Relaxed structures from a DFT study of these cases:
- a Ga vacancy with added 2 H near the interface of amorphous HfO2 on amorphous InGa3Zn2O8
- a Ga vacancy near the interface of amorphous HfO2 on amorphous InGa3Zn2O8

They can include metastable forms and reference structures, such as a clean host or a free molecule. Learned potentials proposed many of the starting structures, and made any amorphous part.

A periodic cell (Ga29H2Hf40In10O160Zn20, charge -1), relaxed in HSE06:
261
Lattice="11 0 0 0 11 0 0 0 25.96" pbc="T T T"
O 8.067 1.158 -0.001
O 6.382 8.416 0.048
O 1.259 1.29 0.236
Ga 1.883 9.277 0.484
Ga 0.885 4.438 0.647
O 4.346 10.983 0.627
O 4.58 5.744 0.702
O 0.729 7.867 0.703
In 9.367 2.563 0.946
O 10.397 5.681 0.934
O 3.542 8.447 0.881
Zn 4.651 1.918 1.008
O 7.806 9.986 1.417
O 7.248 5.889 1.713
Zn 7.076 0.791 1.807
O 1.966 5.493 1.789
Zn 7.175 7.986 1.838
In 9.886 9.863 1.775
O 1.094 10.238 1.858
O 10.195 1.002 2.134
Ga 1.195 1.301 2.066
O 6.155 2.65 2.086
Zn 5.759 4.623 2.103
Ga 4.5 9.757 2.086
O 0.719 3.25 2.238
Ga 0.559 6.73 2.239
O 3.136 1.99 2.307
O 9.212 7.724 2.281
In 3.514 6.8 2.449
O 8.851 3.719 2.561
Ga 8.938 5.594 2.581
Zn 2.801 3.826 2.777
O 5.255 8.065 2.849
O 5.67 10.997 3.044
O 1.723 7.803 3.156
O 4.315 5.003 3.406
O 3.312 10.062 3.464
Zn 7.47 2.872 3.631
O 10.65 5.756 3.554
Zn 3.934 0.913 3.72
Ga 1.489 9.603 3.655
O 8.068 0.979 3.881
Ga 0.312 4.086 3.911
O 10.286 9.704 3.913
O 1.206 0.776 4.028
O 8.216 6.071 4.295
In 10.085 0.85 4.377
In 9.115 7.965 4.442
Ga 6.887 10.689 4.422
O 7.19 8.895 4.502
O 2.043 4.198 4.612
Ga 5.503 7.953 4.705
O 3.543 6.997 4.947
O 10.355 2.929 4.981
O 6.485 3.733 4.98
Ga 3.536 5.166 5.174
O 1.554 9.33 5.519
O 3.964 1.333 5.617
Ga 7.24 5.255 5.598
O 6.026 6.611 5.825
In 1.799 0.996 6.006
O 6.384 0.155 6.083
Zn 5.181 2.86 6.147
Ga 2.862 8.23 6.132
O 4.657 8.951 6.215
O 9.766 7.863 6.396
O 10.645 0.297 6.524
Zn 10.977 9.329 6.672
Ga 10.581 3.347 6.777
O 4.127 4.478 6.769
Ga 4.616 10.811 6.751
O 10.835 5.128 7.01
O 1.203 2.547 7.206
O 8.153 5.079 7.212
O 2.818 10.782 7.338
Zn 5.847 7.607 7.437
Ga 9.384 6.434 7.516
O 6.379 2.437 7.573
O 2.178 7.573 7.712
Ga 7.008 0.68 7.81
O 9.359 2.416 7.79
Zn 1.128 5.918 8.127
O 8.425 10.489 8.177
Ga 9.923 0.68 8.28
O 7.582 7.524 8.376
O 5.394 10.941 8.438
Ga 4.348 4.744 8.651
O 0.404 9.78 8.663
In 7.768 3.553 8.753
O 4.671 6.771 8.758
Zn 1.985 2.525 8.875
O 10.479 6.745 9.007
Ga 2.223 10.275 8.964
O 3.833 3.004 9.183
Ga 7.9 9.095 9.293
Zn 5.325 1.806 9.37
Ga 3.026 7.465 9.421
O 6.069 4.674 9.454
O 2.563 5.565 9.532
O 7.318 1.525 9.629
O 3.539 9.241 9.713
Ga 10.914 8.365 9.758
O 2.002 0.755 9.985
O 9.968 0.973 10.147
In 6.324 6.663 10.145
O 6.391 8.917 10.317
O 9.269 8.756 10.526
O 1.423 3.192 10.597
O 8.859 3.909 10.55
O 1.473 7.893 10.614
H 10.762 5.795 10.672
Ga 4.949 10.042 10.716
H 8.642 5.491 10.76
O 4.873 0.865 11.025
Ga 8.233 0.971 11.09
Zn 0.587 0.308 11.225
O 8.136 6.25 11.163
Ga 2.022 4.927 11.277
In 3.23 2.051 11.36
In 10.53 3.072 11.449
O 0.123 5.263 11.402
O 3.569 4.061 11.837
O 5.104 6.703 11.85
Ga 8.888 7.728 12.051
O 0.238 9.71 12.184
Zn 7.922 3.995 12.338
O 7.942 10.61 12.294
O 7.782 2.067 12.515
Ga 1.143 8.117 12.487
O 4.632 9.545 12.467
Ga 4.794 5.112 12.619
O 10.673 1.366 12.661
O 2.087 6.354 12.787
O 2.453 0.961 12.932
O 10.459 7.292 12.953
Zn 5.791 8.165 13.105
Zn 9.765 10.518 13.116
O 0.939 3.68 13.202
O 6.246 4.194 13.158
O 7.679 7.811 13.377
O 9.309 4.525 13.639
Zn 3.332 10.313 13.566
Hf 0.156 5.474 13.709
Hf 7.155 0.851 14.032
O 2.03 8.613 14.109
Hf 1.128 1.881 14.173
O 4.25 5.186 14.47
Hf 3.138 6.915 14.703
O 5.343 1.907 14.812
Zn 8.302 6.654 14.775
O 8.685 10.737 14.758
O 4.942 7.874 14.909
Hf 5.683 3.901 15.113
O 1.539 5.724 15.23
O 0.421 0.095 15.27
O 10.479 2.456 15.259
O 6.031 10.49 15.276
O 7.955 2.208 15.361
O 3.118 10.63 15.47
O 2.355 2.599 15.579
O 7.252 5.112 15.598
O 10.065 5.846 15.558
Hf 9.148 3.947 15.738
Hf 9.636 0.847 16.081
Hf 1.449 9.539 16.122
Hf 4.657 0.626 16.299
O 7.854 7.736 16.317
Hf 6.101 8.756 16.428
O 2.598 7.662 16.572
O 10.913 8.103 16.704
Hf 0.664 6.213 16.997
O 0.058 4.016 17.066
O 5.425 3.974 17.104
Hf 1.909 3.088 17.384
O 9.991 10.379 17.509
O 8.479 4.324 17.622
O 5.393 7.202 17.613
O 4.747 9.795 17.606
O 6.055 1.17 17.698
Hf 6.847 5.648 17.797
Hf 9.085 8.486 17.797
O 3.555 1.841 17.894
O 9.446 1.854 17.884
O 2.12 10.032 17.888
O 2.247 5.008 17.962
O 7.379 9.639 17.983
Hf 3.588 8.118 18.396
O 1.017 1.633 18.503
Hf 5.352 2.826 18.826
O 8.203 6.833 18.761
Hf 10.033 3.647 18.853
O 10.745 5.773 18.854
O 1.633 7.574 19.025
Hf 10.186 0.45 19.203
Hf 6.567 0.017 19.349
Hf 2.729 0.428 19.326
O 6.099 4.781 19.433
O 10.108 8.421 19.573
O 3.802 6.503 19.707
O 6.992 2.117 19.866
Hf 1.776 5.68 19.903
O 4.707 0.922 19.998
O 3.4 9.454 20.037
O 0.83 3.845 20.125
O 8.848 4.503 20.204
O 0.834 10.751 20.189
O 8.485 10.821 20.167
O 9.917 2.096 20.448
O 4.226 3.434 20.417
Hf 9.458 6.465 20.43
Hf 0.911 8.754 20.572
O 6.247 9.776 21.01
O 2.408 1.604 21.06
Hf 4.733 5.329 21.164
O 0.399 6.751 21.269
Hf 7.651 3.311 21.356
O 8.137 7.687 21.369
Hf 0.608 2.315 21.478
O 2.641 5.535 21.726
Hf 4.419 9.021 21.846
Hf 8.207 9.623 21.873
Hf 4.24 1.998 21.984
O 6.611 4.896 21.999
O 5.36 7.173 22.009
O 10.35 9.463 21.968
O 2.334 8.384 22.084
O 9.083 5.582 22.409
O 6.229 2.137 22.511
O 4.213 10.932 22.485
O 4.244 3.986 22.895
Hf 7.294 6.646 22.946
O 8.633 2.836 23.041
O 0.432 3.507 23.026
Hf 1.659 6.705 23.085
O 0.513 0.93 23.188
O 7.369 8.658 23.566
O 8.787 10.743 23.555
Hf 10.796 10.132 23.781
O 3.257 1.713 23.939
Hf 9.701 4.402 23.938
O 0.37 8.162 23.937
O 4.399 8.914 23.99
Hf 7.038 2.159 24.419
O 0.279 5.747 24.36
O 3.2 6.395 24.363
O 5.893 5.951 24.481
Hf 3.951 10.835 24.526
O 6.118 0.252 24.602
Hf 1.381 2.232 24.575
O 8.599 6.361 24.709
Hf 4.148 4.518 24.784
O 1.984 10.119 24.833
Hf 7.589 9.968 25.199
O 8.151 3.761 25.314
O 5.406 2.989 25.369
Hf 10.311 7.245 25.379
Hf 4.746 7.462 25.353
O 10.734 3.32 25.527
O 2.358 3.873 25.49
O 9.708 9.361 25.546
Zn 7.266 5.414 25.832

A periodic cell (Ga29H2Hf40In10O160Zn20, charge +3, net moment 2 μB), relaxed in HSE06:
261
Lattice="11 0 0 0 11 0 0 0 25.96" pbc="T T T"
O 8.292 1.41 0.019
Ga 0.907 4.91 0.137
O 0.777 1.443 0.468
Ga 1.927 9.404 0.612
O 4.614 5.715 0.711
O 4.548 10.945 0.697
O 3.49 8.405 0.849
Zn 5.029 1.862 0.868
O 10.396 5.921 0.924
O 0.405 8.325 0.971
In 9.879 2.475 1.096
O 7.949 9.867 1.253
O 1.941 5.75 1.5
Zn 7.6 0.728 1.74
O 7.332 5.867 1.697
Zn 7.212 7.96 1.756
O 3.404 2.108 2.026
Zn 2.832 3.99 1.999
Zn 5.819 4.661 2.037
In 9.96 9.736 1.969
O 1.352 10.468 2.04
Ga 1.663 1.397 2.148
Ga 4.813 9.961 2.244
Ga 0.649 6.906 2.276
O 9.579 0.845 2.442
O 6.173 2.759 2.407
O 0.967 3.243 2.44
In 3.633 6.888 2.449
O 9.037 3.749 2.532
O 9.106 7.744 2.472
Ga 9.048 5.652 2.578
O 5.433 8.197 2.842
O 6.142 0.201 2.993
O 4.184 4.895 3.189
O 1.918 7.956 3.175
Zn 4.753 1.755 3.512
O 10.786 5.861 3.527
O 3.722 10.375 3.629
Zn 7.722 3.013 3.729
Ga 1.968 9.824 3.721
Ga 0.474 4.218 3.944
O 1.387 0.943 4.04
O 10.261 9.712 4.128
O 8.348 6.001 4.375
In 10.267 0.889 4.472
In 9.026 7.984 4.579
Ga 6.932 10.842 4.618
O 3.889 6.878 4.74
Ga 5.63 7.942 4.739
O 7.193 9.063 4.796
O 8.2 1.196 4.926
O 4.029 2.717 5.025
O 10.511 3.05 5.007
Ga 3.723 4.875 5.001
O 1.905 4.575 5.127
O 7.019 3.619 5.443
O 1.834 9.37 5.522
In 2.229 1.88 5.666
Ga 7.507 5.341 5.837
O 5.928 0.662 5.938
O 6.264 6.676 5.924
Ga 2.967 8.012 5.858
O 4.692 8.87 6.234
Zn 0.056 9.396 6.258
O 10.96 0.394 6.438
Zn 5.36 3.104 6.422
O 9.874 7.901 6.459
Ga 7.673 1.607 6.742
Ga 10.578 3.45 6.798
O 4.194 4.664 6.863
Ga 4.723 10.616 6.87
O 3.09 0.479 7.003
Zn 1.821 5.204 7.142
O 1.313 2.856 7.235
O 2.211 7.151 7.25
O 10.892 5.14 7.394
Zn 5.857 7.609 7.526
O 9.238 2.46 7.555
O 8.257 5.45 7.556
O 8.299 10.966 7.603
Ga 9.767 6.573 7.709
O 6.582 2.563 7.926
Ga 10.005 0.594 7.974
Ga 2.065 10.647 8.312
O 0.36 9.915 8.512
O 5.541 10.732 8.519
O 7.22 8.232 8.748
Ga 4.41 4.83 8.789
O 3.264 9.328 8.817
Zn 2.159 2.554 8.876
O 4.714 6.878 8.912
Ga 2.963 7.381 8.926
Ga 7.26 10.047 8.87
Zn 5.41 1.605 9.146
In 7.811 4.041 9.109
O 2.579 5.339 9.165
O 4.039 2.976 9.26
O 10.184 7.343 9.342
H 10.049 2.191 9.623
O 6.027 4.893 9.643
O 10.34 1.269 9.659
O 2.255 0.727 9.767
Ga 0.384 8.639 9.832
In 6.5 6.954 10.32
O 1.85 7.638 10.35
Ga 4.005 10.09 10.364
O 7.726 10.987 10.386
O 1.481 3.133 10.617
O 8.45 2.932 10.743
O 8.249 5.635 10.777
O 4.838 0.829 10.915
Ga 1.903 4.914 10.867
O 5.551 9.192 10.966
Zn 0.861 1.255 11.126
In 9.818 6.793 11.347
Ga 8.753 1.251 11.399
In 3.505 2.449 11.378
O 8.271 8.386 11.586
O 3.514 4.489 11.749
O 0.097 8.748 11.724
Ga 6.328 10.799 11.671
O 2.896 9.733 11.804
O 0.585 5.706 11.898
Zn 7.835 4.171 12.214
O 10.345 0.816 12.294
O 5.966 6.719 12.281
Ga 1.958 8.224 12.261
O 8.292 9.292 12.51
O 7.371 1.041 12.679
O 2.318 1.327 12.702
Ga 4.817 5.364 12.7
O 3.349 7.085 12.809
Zn 5.193 8.393 12.923
O 6.073 3.967 13.03
Zn 10.233 10.012 12.986
O 5.375 10.458 13.3
Zn 3.444 10.785 13.302
O 9.802 6.977 13.516
O 0.871 3.332 13.64
O 9.176 4.31 13.671
Hf 0.115 5.062 13.797
H 10.38 7.662 13.875
Hf 1.028 1.522 14.323
O 1.686 8.38 14.254
Hf 6.514 0.753 14.506
O 4.347 5.261 14.566
Zn 8.416 6.467 14.845
Hf 3.261 6.974 14.844
O 10.933 10.53 14.825
O 4.793 1.942 14.937
O 5.009 8.111 14.921
O 2.537 10.854 15.007
Hf 5.701 3.812 15.086
O 1.553 5.735 15.12
O 10.142 1.966 15.193
O 7.383 2.459 15.24
O 7.939 10.581 15.177
O 7.236 5.104 15.622
Hf 8.991 3.643 15.696
O 10.034 5.473 15.659
O 2.097 2.167 15.92
O 5.344 10.55 15.89
Hf 9.443 0.352 16.115
O 7.945 7.796 16.118
Hf 1.336 9.38 16.052
Hf 3.771 0.831 16.389
Hf 6.178 8.702 16.53
O 10.92 7.839 16.631
O 2.718 7.863 16.652
Hf 0.555 5.931 16.922
O 10.948 3.711 17.062
O 5.431 3.881 17.127
O 5.434 6.981 17.417
O 10.484 10.159 17.411
O 2.558 10.448 17.529
O 5.636 0.914 17.555
O 8.377 4.046 17.623
Hf 1.729 3.006 17.695
Hf 9.181 8.302 17.733
O 9.314 1.514 17.814
Hf 6.802 5.451 17.773
O 7.72 9.733 17.807
O 2.167 4.977 17.9
O 3.425 1.972 18.14
O 5.219 9.317 18.301
Hf 3.726 7.916 18.479
O 8.223 6.717 18.628
O 0.887 1.477 18.655
Hf 5.306 2.738 18.838
Hf 9.885 3.426 18.831
O 10.717 5.652 18.827
O 1.696 7.533 19.063
Hf 10.149 0.243 19.196
Hf 6.45 10.783 19.253
Hf 2.704 0.332 19.441
O 6.164 4.603 19.494
O 10.129 8.342 19.541
O 3.845 6.28 19.629
O 6.963 1.968 19.712
Hf 1.749 5.61 19.878
O 4.671 0.826 20.026
O 0.887 3.697 19.971
O 3.259 9.371 20.066
O 8.415 10.694 20.125
O 0.84 10.595 20.181
O 8.889 4.404 20.25
O 9.908 1.939 20.398
Hf 9.45 6.405 20.403
O 4.254 3.346 20.463
Hf 0.958 8.642 20.596
O 6.189 9.72 21
O 2.382 1.539 21.155
Hf 7.545 3.21 21.246
Hf 4.745 5.245 21.203
O 0.406 6.657 21.261
O 8.067 7.62 21.276
Hf 0.585 2.258 21.475
O 2.648 5.487 21.695
Hf 8.151 9.569 21.806
Hf 4.412 9.002 21.885
Hf 4.247 1.95 22.033
O 6.645 4.855 22.002
O 5.295 7.129 21.982
O 10.309 9.344 21.963
O 2.36 8.326 22.123
O 9.145 5.668 22.42
O 6.257 2.098 22.491
O 4.236 10.924 22.553
O 8.741 2.793 22.852
O 4.268 3.935 22.902
Hf 7.275 6.628 22.921
O 0.557 3.465 23.04
Hf 1.72 6.675 23.079
O 0.481 0.933 23.245
O 8.711 10.763 23.443
O 7.224 8.657 23.458
Hf 10.718 10.119 23.712
Hf 9.728 4.351 23.791
O 0.543 8.217 24.034
O 4.338 8.904 24.012
O 3.277 1.717 24.071
Hf 7.249 2.164 24.364
O 0.356 5.778 24.448
O 3.206 6.298 24.367
O 5.878 5.939 24.464
Hf 4.043 10.839 24.595
O 6.208 0.301 24.68
Hf 1.367 2.161 24.67
O 8.582 6.623 24.683
Hf 4.262 4.466 24.776
O 8.122 3.95 24.962
O 2.058 10.391 25.047
Hf 7.578 9.859 25.097
O 9.638 9.359 25.329
O 5.592 3.011 25.378
Hf 4.697 7.448 25.362
Hf 10.281 7.377 25.366
O 10.766 3.508 25.483
O 2.429 3.833 25.562
Zn 7.354 5.504 25.783
O 6.364 8.358 25.954

A periodic cell (Ga30Hf40In10O160Zn20), relaxed in r2SCAN:
260
Lattice="11 0 0 0 11 0 0 0 25.96" pbc="T T T"
O 8.241 1.353 0.002
Ga 0.898 4.926 0.132
O 0.734 1.467 0.469
Ga 1.893 9.409 0.578
O 4.458 10.964 0.679
Zn 4.944 1.867 0.825
O 4.594 5.761 0.754
O 10.353 5.904 0.924
O 0.456 8.248 0.895
O 3.493 8.464 0.892
In 9.824 2.455 1.085
O 7.831 9.921 1.298
O 1.918 5.705 1.537
O 7.285 5.88 1.701
Zn 7.465 0.791 1.766
Zn 7.181 7.989 1.78
In 9.914 9.791 1.863
O 3.345 2.095 2.024
Zn 5.791 4.638 2.045
O 1.216 10.456 1.973
Zn 2.791 3.974 2.103
Ga 1.599 1.379 2.171
Ga 4.641 9.909 2.21
O 6.132 2.691 2.339
Ga 0.579 6.871 2.257
O 9.124 7.774 2.389
O 9.477 0.869 2.474
O 0.943 3.222 2.51
O 8.944 3.73 2.488
Ga 9.012 5.621 2.543
In 3.586 6.886 2.465
O 5.408 8.187 2.835
O 5.981 0.161 3.018
O 1.81 7.905 3.182
O 4.189 4.858 3.261
Zn 4.687 1.713 3.502
O 10.731 5.822 3.531
O 3.516 10.24 3.581
Zn 7.691 2.953 3.701
Ga 1.708 9.747 3.716
O 1.294 0.855 4.046
Ga 0.498 4.217 4.023
O 10.388 9.682 4.015
O 8.313 6.047 4.306
In 10.209 0.833 4.532
In 9.156 7.973 4.53
Ga 6.857 10.739 4.569
O 3.841 6.963 4.725
Ga 5.638 7.928 4.721
O 7.247 8.982 4.735
O 8.129 1.095 4.934
O 10.437 3.044 4.993
O 3.923 2.413 5.085
Ga 3.733 5.017 5.07
O 1.905 4.757 5.154
O 6.824 3.633 5.251
O 1.768 9.386 5.557
Ga 7.445 5.28 5.699
In 2.229 1.438 5.799
O 6.172 6.577 5.837
Ga 2.99 8.112 5.902
O 5.948 0.422 6.024
O 4.751 8.817 6.325
Zn 5.268 2.97 6.362
O 9.882 7.863 6.479
O 10.914 0.316 6.551
Zn 0.136 9.313 6.596
Ga 7.564 1.293 6.777
Ga 10.594 3.396 6.79
O 4.258 4.624 6.829
O 1.309 2.748 7.144
Zn 1.822 5.27 7.145
O 3.152 0.215 7.222
Ga 4.849 10.489 7.164
O 10.894 5.112 7.346
O 2.267 7.227 7.308
O 8.219 5.345 7.4
O 9.184 2.391 7.475
Zn 5.92 7.436 7.497
Ga 9.681 6.483 7.656
O 8.319 10.84 7.72
O 6.487 2.406 7.784
Ga 9.965 0.674 8.103
O 0.587 9.522 8.57
Ga 2.203 10.436 8.623
O 7.326 8.005 8.655
Zn 2.043 2.558 8.849
In 7.927 3.684 8.791
Ga 4.483 4.673 8.813
O 5.727 10.654 8.777
O 4.779 6.706 8.895
Ga 3.038 7.315 9.002
Ga 7.402 9.796 9.045
O 2.632 5.29 9.052
O 3.487 9.206 9.133
O 4.037 2.858 9.18
O 10.043 7.11 9.432
Zn 5.711 1.676 9.581
O 6.219 4.721 9.648
O 2.03 0.774 9.802
O 10.21 1.039 9.82
Ga 0.292 8.371 9.98
O 9.479 4.146 10.134
In 6.419 6.896 10.36
O 1.82 7.353 10.442
O 7.495 2.313 10.454
O 1.353 3.283 10.519
Ga 4.525 9.978 10.543
O 8.301 10.285 10.568
Ga 1.925 5.101 10.804
Ga 9.613 5.869 10.784
O 6.063 8.986 10.923
O 4.682 0.766 11.007
Zn 0.653 0.362 11.149
Ga 8.749 1.04 11.153
In 3.209 2.241 11.243
Zn 7.22 4.076 11.517
O 7.954 6.004 11.468
O 3.459 4.325 11.563
O 0.25 5.492 11.611
O 0.447 9.307 11.619
In 10.63 3.284 11.786
O 5.132 6.715 12.007
O 3.449 9.242 11.996
Ga 7.259 9.893 12.15
O 10.336 1.295 12.323
Ga 1.944 8.195 12.343
O 2.171 1.011 12.589
O 7.671 0.68 12.703
Ga 4.608 5.137 12.689
O 5.978 3.885 12.917
O 2.303 6.465 12.997
Zn 5.128 8.349 13.013
O 8.307 8.794 13.156
O 5.605 10.271 13.206
Zn 10.187 9.289 13.296
Zn 3.572 10.703 13.314
O 1.079 3.481 13.439
O 9.585 4.346 13.466
O 10.505 7.35 13.516
Hf 0.341 5.554 13.785
Hf 1.088 1.655 14.237
O 2.009 8.562 14.291
Hf 6.539 0.698 14.414
Zn 8.726 7.285 14.437
O 4.314 5.177 14.531
O 10.94 10.567 14.821
O 4.896 1.937 14.879
Hf 3.228 6.904 14.897
O 4.988 7.929 14.893
O 2.594 0.004 14.977
Hf 5.837 3.82 15.02
O 7.523 2.494 15.057
O 10.277 2.147 15.151
O 7.297 5.152 15.45
O 1.656 5.656 15.389
O 7.872 10.655 15.433
Hf 9.056 3.91 15.458
O 10.075 5.734 15.551
O 5.257 10.513 15.712
O 2.214 2.322 15.791
Hf 9.465 0.56 16.042
Hf 1.416 9.505 15.991
O 7.913 7.811 16.11
Hf 3.931 0.872 16.366
Hf 6.137 8.851 16.477
O 2.701 7.876 16.667
O 10.939 8.025 16.652
O 10.958 3.898 17.005
O 5.46 3.97 17.021
Hf 0.518 6.101 16.98
O 5.413 7.127 17.434
O 10.28 10.312 17.44
Hf 1.754 3.12 17.518
O 8.422 4.2 17.499
O 2.489 10.556 17.505
Hf 6.841 5.593 17.615
O 5.7 1.145 17.662
Hf 9.121 8.423 17.707
O 9.28 1.671 17.791
O 7.551 9.682 17.924
O 2.166 5.031 17.996
O 3.411 2.062 18.119
O 5.066 9.523 18.226
Hf 3.698 8.027 18.458
O 0.828 1.721 18.634
O 8.224 6.797 18.613
Hf 9.867 3.55 18.739
Hf 5.313 2.875 18.768
O 10.699 5.724 18.845
O 1.643 7.608 19.05
Hf 10.064 0.393 19.179
Hf 6.373 10.919 19.206
Hf 2.656 0.47 19.407
O 6.076 4.82 19.351
O 10.095 8.406 19.533
O 3.826 6.447 19.677
O 6.924 2.1 19.771
Hf 1.729 5.691 19.914
O 4.596 0.905 20.086
O 3.178 9.478 20.071
O 0.777 10.714 20.101
O 8.363 10.805 20.123
O 0.771 3.881 20.178
O 8.798 4.502 20.157
O 9.794 2.084 20.417
O 4.232 3.438 20.432
Hf 9.419 6.471 20.367
Hf 0.92 8.751 20.56
O 6.137 9.776 20.994
Hf 4.777 5.311 21.115
O 2.317 1.635 21.164
Hf 7.649 3.226 21.261
O 0.372 6.762 21.279
O 8.047 7.684 21.283
Hf 0.514 2.377 21.474
O 2.656 5.576 21.72
Hf 8.09 9.638 21.784
O 6.656 4.888 21.941
Hf 4.367 9.054 21.857
O 10.263 9.468 21.937
Hf 4.232 2.003 21.969
O 5.301 7.185 22.003
O 2.312 8.416 22.138
O 9.124 5.668 22.394
O 6.253 2.142 22.5
O 4.187 10.965 22.541
O 8.765 2.804 22.922
O 4.264 3.98 22.878
Hf 7.249 6.664 22.897
O 0.524 3.52 23.102
Hf 1.683 6.746 23.059
O 0.43 0.974 23.259
O 7.241 8.69 23.486
O 8.652 10.817 23.468
Hf 10.65 10.185 23.713
Hf 9.683 4.421 23.841
O 0.42 8.256 23.988
O 4.32 8.934 24.011
O 3.234 1.757 24.073
Hf 7.21 2.184 24.36
O 3.157 6.351 24.395
O 0.339 5.827 24.469
O 5.839 5.959 24.46
Hf 3.983 10.877 24.568
O 6.134 0.331 24.678
Hf 1.325 2.198 24.66
Hf 4.215 4.491 24.737
O 8.56 6.575 24.673
O 8.071 3.956 25.009
O 1.998 10.386 25.007
Hf 7.524 9.923 25.127
O 5.542 3.044 25.375
Hf 10.235 7.407 25.367
Hf 4.676 7.473 25.36
O 9.606 9.428 25.422
O 10.724 3.539 25.512
O 2.397 3.861 25.536
Zn 7.279 5.519 25.791
O 6.358 8.36 25.948
